Relaxed structures from a DFT study of these cases:
- (dimethylamino)trimethylsilane adsorbed on Si0.5Ge0.5(100), with OH on each dimer's Si and H on its Ge, on alternate sides of the row
- the reaction O-H* + SiMe3(NMe2) → O-SiMe3* + HNMe2 (SiMe3(NMe2) = (dimethylamino)trimethylsilane) on Si0.5Ge0.5(100), with OH on each dimer's Si and H on its Ge, on alternate sides of the row
- the reaction Ge-H* + SiMe3(NMe2) → Ge-SiMe3* + HNMe2 (SiMe3(NMe2) = (dimethylamino)trimethylsilane) on Si0.5Ge0.5(100), with OH on each dimer's Si and H on its Ge, on alternate sides of the row

They can include metastable forms and reference structures, such as a clean host or a free molecule. Learned potentials proposed many of the starting structures, and made any amorphous part.

A slab (C3Ge28H32O4Si29), relaxed in r2SCAN+rVV10 with the first 32 atoms held:
96
Lattice="11.0667 0 0 0 11.0667 0 0 0 32.5" pbc="T T F"
H 3.598 0.842 6.015
H 9.121 0.841 6.005
H 4.704 1.916 6.021
H 10.257 1.954 6.036
H 0.807 3.582 6.037
H 6.372 3.599 6.017
H 1.93 4.685 6.029
H 7.483 4.721 6.046
H 9.133 6.326 6.044
H 3.584 6.371 6
H 4.724 7.489 6.036
H 10.237 7.505 6.044
H 0.831 9.102 6.049
H 6.342 9.119 6.042
H 1.928 10.234 6.017
H 7.467 10.225 6.018
Ge 2.767 0 6.959
Ge 8.3 0 6.959
Si 0 2.767 6.959
Ge 5.533 2.767 6.959
Ge 2.767 5.533 6.959
Si 8.3 5.533 6.959
Si 0 8.3 6.959
Si 5.533 8.3 6.959
Si 1.383 1.383 8.343
Ge 6.917 1.383 8.343
Si 4.15 4.15 8.343
Ge 9.683 4.15 8.343
Si 1.383 6.917 8.343
Si 6.917 6.917 8.343
Ge 4.15 9.683 8.343
Ge 9.683 9.683 8.343
Si 2.724 2.808 9.669
Si 0.04 5.523 9.704
Ge 5.536 5.531 9.726
Ge 2.755 8.278 9.739
Si 8.259 8.302 9.688
Si 5.556 11.04 9.712
Ge 11.065 0.044 9.764
Ge 8.331 2.742 9.786
Ge 4.123 1.381 10.968
Ge 9.657 6.909 11.005
Si 1.362 4.134 11.117
Si 6.941 4.165 11.071
Si 1.397 9.695 11.058
Si 9.705 1.395 11.227
Ge 4.167 6.927 11.221
Ge 6.913 9.661 11.172
Si 2.785 11.051 12.341
Ge 5.54 2.759 12.357
Si 8.273 5.552 12.388
Ge 11.051 8.333 12.387
Si 0.025 2.779 12.553
Ge 2.715 5.502 12.591
Si 5.55 8.301 12.649
Ge 8.344 11.048 12.645
Si 1.443 1.292 13.762
Si 4.098 9.773 13.838
Ge 6.817 1.408 13.941
Ge 4.222 4.098 13.902
Ge 9.654 4.251 13.863
Si 6.993 6.853 13.896
Ge 1.279 6.971 13.94
Si 9.77 9.602 13.953
Si 4.935 0.497 15.129
Ge 3.218 2.217 15.076
Ge 7.795 3.294 15.122
Si 6.07 5.032 15.109
Ge 2.279 8.867 15.096
Si 0.541 10.602 15.058
Si 10.495 6.086 15.181
Ge 8.76 7.825 15.232
H 2.786 2.545 16.524
H 7.848 11.003 16.453
O 0.236 0.025 16.622
H 8.164 2.974 16.585
H 2.665 8.554 16.554
O 5.684 5.378 16.693
H 5.595 8.537 16.675
O 5.121 0.229 16.753
O 10.819 5.698 16.763
H 0.462 5.069 16.914
H 5.667 10.552 17.025
H 0.965 0.484 17.05
H 5.683 4.617 17.281
Si 8.013 8.674 17.36
C 8.255 10.53 17.352
H 9.312 10.793 17.4
C 6.183 8.322 17.574
H 6.005 7.27 17.793
H 7.752 10.977 18.216
H 5.777 8.912 18.403
H 10.06 8.104 18.633
H 8.876 6.806 18.748
C 8.995 7.89 18.742
H 8.664 8.281 19.709

A slab (C3Ge28H32O4Si29), relaxed in r2SCAN+rVV10 with the first 32 atoms held:
96
Lattice="11.0667 0 0 0 11.0667 0 0 0 32.5" pbc="T T F"
H 3.598 0.842 6.015
H 9.121 0.841 6.005
H 4.704 1.916 6.021
H 10.257 1.954 6.036
H 0.807 3.582 6.037
H 6.372 3.599 6.016
H 1.93 4.685 6.029
H 7.483 4.721 6.046
H 9.133 6.326 6.044
H 3.584 6.371 6
H 4.724 7.488 6.036
H 10.237 7.505 6.044
H 0.831 9.102 6.049
H 6.342 9.119 6.042
H 1.928 10.234 6.016
H 7.467 10.225 6.018
Ge 2.767 0 6.959
Ge 8.3 0 6.959
Si 0 2.767 6.959
Ge 5.533 2.767 6.959
Ge 2.767 5.533 6.959
Si 8.3 5.533 6.959
Si 0 8.3 6.959
Si 5.533 8.3 6.959
Si 1.383 1.383 8.343
Ge 6.917 1.383 8.343
Si 4.15 4.15 8.343
Ge 9.683 4.15 8.343
Si 1.383 6.917 8.343
Si 6.917 6.917 8.343
Ge 4.15 9.683 8.343
Ge 9.683 9.683 8.343
Si 2.723 2.809 9.67
Si 0.04 5.522 9.703
Ge 5.54 5.526 9.724
Ge 2.76 8.274 9.739
Si 8.258 8.305 9.69
Si 5.555 11.044 9.711
Ge 11.061 0.044 9.76
Ge 8.33 2.742 9.791
Ge 4.124 1.385 10.97
Ge 9.657 6.907 11.003
Si 1.394 9.694 11.046
Si 1.358 4.131 11.119
Si 6.939 4.164 11.079
Si 9.704 1.391 11.229
Ge 4.176 6.921 11.218
Ge 6.915 9.671 11.173
Si 2.773 11.054 12.326
Ge 5.541 2.755 12.371
Si 8.274 5.556 12.391
Ge 11.056 8.33 12.376
Si 0.019 2.773 12.556
Ge 2.722 5.496 12.585
Si 5.559 8.304 12.642
Ge 8.343 11.053 12.661
Si 1.446 1.291 13.762
Si 4.079 9.761 13.802
Ge 4.213 4.087 13.908
Ge 9.633 4.234 13.864
Si 7 6.864 13.898
Ge 1.29 6.967 13.922
Si 9.779 9.594 13.946
Ge 6.819 1.419 13.971
Si 4.934 0.441 15.106
Ge 3.229 2.195 15.086
Si 6.014 5.083 15.118
Ge 2.279 8.861 15.091
Si 0.542 10.599 15.051
Ge 7.757 3.337 15.162
Si 10.521 6.055 15.153
Ge 8.801 7.803 15.233
H 7.609 10.788 16.45
H 2.782 2.517 16.532
H 2.682 8.543 16.541
O 0.219 0.026 16.611
H 8.16 3 16.612
O 5.445 5.444 16.63
O 10.87 5.643 16.726
O 5.147 10.944 16.655
H 0.547 5.047 16.854
H 0.916 0.547 17.02
H 5.906 6.122 17.133
H 5.691 0.415 17.237
H 9.175 11.012 17.233
C 8.208 10.517 17.319
Si 8.44 8.663 17.454
H 6.023 8.063 17.656
H 10.843 8.734 18.039
H 7.709 10.893 18.219
C 6.924 7.897 18.254
H 7.074 6.829 18.441
C 9.95 8.296 18.49
H 10.116 7.225 18.601
H 6.748 8.362 19.228
H 9.827 8.741 19.482

A slab (C5Ge28H39NO4Si29), relaxed in r2SCAN+rVV10 with the first 32 atoms held:
106
Lattice="11.0667 0 0 0 11.0667 0 0 0 32.5" pbc="T T F"
H 3.598 0.842 6.015
H 9.121 0.841 6.005
H 4.704 1.916 6.021
H 10.257 1.954 6.036
H 0.807 3.582 6.037
H 6.372 3.599 6.017
H 1.93 4.685 6.029
H 7.483 4.721 6.046
H 9.133 6.326 6.044
H 3.584 6.371 6
H 4.724 7.489 6.036
H 10.237 7.505 6.044
H 0.831 9.102 6.049
H 6.342 9.119 6.042
H 1.928 10.234 6.017
H 7.467 10.225 6.018
Ge 2.767 0 6.959
Ge 8.3 0 6.959
Si 0 2.767 6.959
Ge 5.533 2.767 6.959
Ge 2.767 5.533 6.959
Si 8.3 5.533 6.959
Si 0 8.3 6.959
Si 5.533 8.3 6.959
Si 1.383 1.383 8.343
Ge 6.917 1.383 8.343
Si 4.15 4.15 8.343
Ge 9.683 4.15 8.343
Si 1.383 6.917 8.343
Si 6.917 6.917 8.343
Ge 4.15 9.683 8.343
Ge 9.683 9.683 8.343
Si 2.723 2.811 9.672
Si 0.047 5.518 9.704
Ge 5.534 5.53 9.719
Ge 2.755 8.275 9.743
Si 8.259 8.305 9.688
Si 5.549 11.05 9.715
Ge 0.002 0.038 9.76
Ge 8.333 2.738 9.787
Ge 4.117 1.391 10.984
Ge 9.663 6.906 10.994
Si 1.368 4.133 11.13
Si 6.932 4.161 11.059
Si 1.396 9.693 11.063
Si 9.718 1.391 11.222
Ge 4.166 6.915 11.218
Ge 6.909 9.669 11.166
Ge 5.532 2.78 12.375
Si 8.272 5.543 12.357
Ge 11.056 8.32 12.387
Si 2.771 11.058 12.353
Si 0.035 2.765 12.562
Ge 2.728 5.495 12.614
Si 5.545 8.301 12.632
Ge 8.345 11.057 12.635
Si 1.452 1.293 13.808
Ge 9.639 4.235 13.829
Si 4.09 9.767 13.819
Ge 6.835 1.433 13.931
Si 6.984 6.839 13.852
Si 9.768 9.605 13.931
Ge 4.22 4.091 13.962
Ge 1.285 6.965 13.951
Si 5.008 0.432 15.108
Ge 3.263 2.167 15.132
Ge 7.794 3.32 15.149
Si 6.076 5.067 15.141
Ge 8.805 7.763 15.129
Ge 2.267 8.888 15.098
Si 0.496 10.609 15.077
Si 10.526 6.001 15.168
H 2.715 8.577 16.538
O 0.055 -0.001 16.617
H 2.827 2.492 16.579
H 8.2 2.974 16.595
O 10.843 5.405 16.649
H 8.365 8.142 16.556
O 5.386 10.948 16.631
O 5.775 5.435 16.732
H 4.979 5.945 16.918
H 0.575 0.711 17.001
H 6.031 0.402 17.116
H 2.534 5.741 17.319
H 10.971 6 17.461
H 10.611 8.57 18.036
H 1.279 8.336 18.246
C 2.862 5.983 18.335
H 3.279 6.993 18.339
H 0.45 3.725 18.63
H 3.658 5.286 18.613
C 0.307 8.164 18.708
N 0.084 6.733 18.92
H 9.062 6.943 18.895
Si 1.445 5.788 19.536
C 9.838 6.495 19.522
C 0.904 4.006 19.584
H 9.638 5.425 19.583
H 0.261 8.734 19.646
H 1.773 3.362 19.747
H 0.189 3.799 20.382
H 9.755 6.93 20.527
C 1.954 6.383 21.233
H 2.269 7.429 21.213
H 2.792 5.796 21.618
H 1.135 6.295 21.951

A slab (Ge28H24O4Si28), relaxed in r2SCAN+rVV10 with the first 32 atoms held:
84
Lattice="11.0667 0 0 0 11.0667 0 0 0 32.5" pbc="T T F"
H 3.598 0.842 6.015
H 9.121 0.841 6.005
H 4.704 1.916 6.021
H 10.257 1.954 6.036
H 0.807 3.582 6.037
H 6.372 3.599 6.017
H 1.93 4.685 6.029
H 7.483 4.721 6.046
H 9.133 6.326 6.044
H 3.584 6.371 6
H 4.724 7.489 6.036
H 10.237 7.505 6.044
H 0.831 9.102 6.049
H 6.342 9.119 6.042
H 1.928 10.234 6.017
H 7.467 10.225 6.018
Ge 2.767 0 6.959
Ge 8.3 0 6.959
Si 0 2.767 6.959
Ge 5.533 2.767 6.959
Ge 2.767 5.533 6.959
Si 8.3 5.533 6.959
Si 0 8.3 6.959
Si 5.533 8.3 6.959
Si 1.383 1.383 8.343
Ge 6.917 1.383 8.343
Si 4.15 4.15 8.343
Ge 9.683 4.15 8.343
Si 1.383 6.917 8.343
Si 6.917 6.917 8.343
Ge 4.15 9.683 8.343
Ge 9.683 9.683 8.343
Si 2.723 2.808 9.674
Si 0.047 5.517 9.703
Ge 5.537 5.529 9.721
Ge 2.756 8.275 9.741
Si 8.257 8.305 9.688
Si 5.547 11.051 9.715
Ge 0.002 0.042 9.76
Ge 8.333 2.739 9.786
Ge 4.116 1.389 10.989
Ge 9.662 6.904 10.99
Si 1.365 4.132 11.131
Si 6.936 4.159 11.064
Si 1.399 9.696 11.058
Si 9.718 1.396 11.224
Ge 4.165 6.914 11.216
Ge 6.906 9.671 11.166
Ge 5.531 2.781 12.377
Si 8.282 5.539 12.364
Ge 11.051 8.326 12.372
Si 2.771 11.054 12.359
Si 0.036 2.766 12.571
Ge 2.73 5.491 12.61
Si 5.54 8.302 12.63
Ge 8.34 11.063 12.63
Si 1.453 1.292 13.813
Si 6.986 6.842 13.842
Si 4.085 9.759 13.833
Ge 6.83 1.43 13.933
Ge 9.637 4.227 13.856
Ge 1.288 6.977 13.929
Si 9.766 9.612 13.916
Ge 4.221 4.092 13.963
Si 5.001 0.431 15.113
Ge 3.264 2.169 15.132
Si 6.075 5.078 15.137
Si 10.525 6.033 15.142
Ge 8.797 7.78 15.119
Ge 2.254 8.883 15.112
Si 0.485 10.608 15.076
Ge 7.777 3.316 15.162
H 2.83 2.491 16.577
H 8.178 2.974 16.607
H 8.374 8.145 16.551
H 2.655 8.537 16.561
O 5.366 10.935 16.631
O 0.007 11.047 16.604
O 5.778 5.471 16.721
O 10.868 5.487 16.669
H 5.335 6.306 16.889
H 0.589 0.579 17.08
H 5.873 0.455 17.198
H 0.093 6.139 17.311
